Relaxed point defects in Zr3AlC2 (P63/mmc)

Each is one defect in a periodic cell, named by the atoms that it adds and removes. Nearby atoms may have rearranged, and its site needn't be the most stable one. Unless it was free, the lattice is the bulk crystal's, which may come from another functional.

O in place of one C atom (Al18C35OZr54), relaxed in r2SCAN:
108
Lattice="-10.0061 0 0 5.003 -8.6655 0 0 0 19.9385" pbc="T T T"
C -3.335 -7.703 1.412
C 0 -7.703 1.41
C 3.335 -7.703 1.412
C -5.003 -4.814 1.412
C -1.668 -4.814 1.41
C 1.668 -4.814 1.41
C -6.67 -1.925 1.41
C -3.336 -1.925 1.41
C 0 -1.926 1.41
Zr -5.003 -6.74 2.599
Zr -1.667 -6.739 2.597
Zr 1.667 -6.739 2.597
Zr -6.672 -3.851 2.597
Zr -3.335 -3.851 2.597
Zr 0 -3.851 2.596
Zr -8.339 -0.964 2.597
Zr -5.003 -0.963 2.598
Zr -1.667 -0.964 2.597
Al -1.675 -8.661 4.988
Al 1.675 -8.661 4.988
Al -3.332 -5.775 4.989
Al 0 -5.77 4.991
Al 3.332 -5.775 4.989
Al -5.003 -2.897 4.988
Al -1.661 -2.892 4.991
Al 1.661 -2.892 4.991
Al 0 -0.004 4.989
Zr -5.003 -6.74 7.372
Zr -1.666 -6.742 7.376
Zr 1.666 -6.742 7.376
Zr 0 -3.851 7.387
Zr -6.67 -3.848 7.376
Zr -3.336 -3.848 7.376
Zr -8.335 -0.963 7.376
Zr -5.003 -0.963 7.371
Zr -1.671 -0.963 7.376
C -3.343 -7.698 8.573
C 0 -7.702 8.561
C 3.343 -7.698 8.573
C -5.003 -4.823 8.573
C -1.674 -4.818 8.574
C 1.674 -4.818 8.574
C -6.671 -1.926 8.561
C -3.335 -1.926 8.561
C 0 -1.918 8.574
Zr -3.304 -5.759 9.955
Zr 0 -5.777 9.981
Zr 3.304 -5.759 9.955
Zr -5.003 -2.885 9.975
Zr -1.668 -2.889 9.981
Zr 1.668 -2.889 9.981
Zr -6.668 -0.002 9.975
Zr -3.339 -0.002 9.975
Zr 0 -0.036 9.955
O -5.003 -6.74 11.367
C -1.684 -6.74 11.385
C 1.684 -6.74 11.385
C -6.663 -3.865 11.385
C -3.343 -3.865 11.385
C 0 -3.851 11.395
C -5.003 -0.963 11.39
C -8.347 -0.949 11.385
C -1.659 -0.949 11.385
Zr -3.327 -7.708 12.571
Zr 0 -7.701 12.577
Zr 3.327 -7.708 12.571
Zr -5.003 -4.804 12.571
Zr -1.667 -4.814 12.584
Zr 1.667 -4.814 12.584
Zr -6.672 -1.926 12.577
Zr -3.334 -1.926 12.577
Zr 0 -1.926 12.584
Al -5.003 -8.625 14.939
Al -1.705 -8.644 14.94
Al 1.705 -8.644 14.94
Al -6.636 -5.797 14.939
Al -3.371 -5.797 14.939
Al -5.003 -2.932 14.94
Al 0 -5.783 14.95
Al -8.333 -2.886 14.95
Al -1.673 -2.886 14.95
Zr -3.338 -7.701 17.337
Zr 0 -7.703 17.328
Zr 3.338 -7.701 17.337
Zr -5.003 -4.817 17.337
Zr -1.67 -4.816 17.328
Zr 1.67 -4.816 17.328
Zr -6.671 -1.926 17.328
Zr -3.336 -1.926 17.328
Zr 0 -1.923 17.328
C -5.003 -6.74 18.528
C -1.667 -6.739 18.517
C 1.667 -6.739 18.517
C -6.671 -3.851 18.517
C -3.335 -3.851 18.517
C 0 -3.851 18.513
C -8.338 -0.964 18.517
C -5.003 -0.963 18.512
C -1.668 -0.964 18.517
Zr -3.335 -5.777 19.936
Zr 0 -5.777 19.932
Zr 3.335 -5.777 19.936
Zr -5.003 -2.888 19.933
Zr -1.668 -2.889 19.932
Zr 1.668 -2.889 19.932
Zr -6.67 0 19.933
Zr -3.336 0 19.933
Zr 0 -0.001 19.936
